Relaxed structures: AuPb3 with Zn on 3 of 8 Au sites

The cell and atoms relaxed within their starting symmetry. The learned potential PET-MAD chose the sites of any additives.

The crystal (Au5Pb24Zn3), relaxed in r2SCAN:
32
Lattice="9.0868 -0.0116 0.0159 0.9676 9.0312 0.0143 3.931 3.5242 10.7129" pbc="T T T"
Au 6.695 2.652 0.027
Au 3.353 6.357 0.023
Pb 4.724 9.063 0.176
Pb 3.877 3.483 0.747
Pb 0.478 1.986 0.804
Au 7.677 6.885 1.602
Pb 1.466 7.88 1.878
Pb 7.273 9.769 2.404
Pb 7.124 4.126 2.656
Pb 4.871 6.64 2.669
Pb 10.575 4.504 3.128
Pb 3.986 10.145 3.432
Zn 4.33 3.901 3.799
Pb 8.939 1.472 4.468
Pb 8.129 7.268 4.652
Pb 2.491 7.19 5.143
Zn 8.644 4.412 5.369
Zn 5.331 8.149 5.36
Pb 5.564 1.869 5.568
Pb 5.87 5.274 6.127
Pb 11.549 3.834 6.294
Au 9.657 8.648 6.938
Pb 12.532 9.672 7.303
Pb 8.307 2.521 7.62
Pb 9.133 5.906 8.087
Pb 6.86 8.444 8.052
Pb 3.482 6.391 8.357
Pb 5.999 11.94 8.886
Au 6.323 5.666 9.134
Pb 10.99 3.249 9.911
Pb 10.079 9.053 9.97
Pb 13.527 8.826 10.593
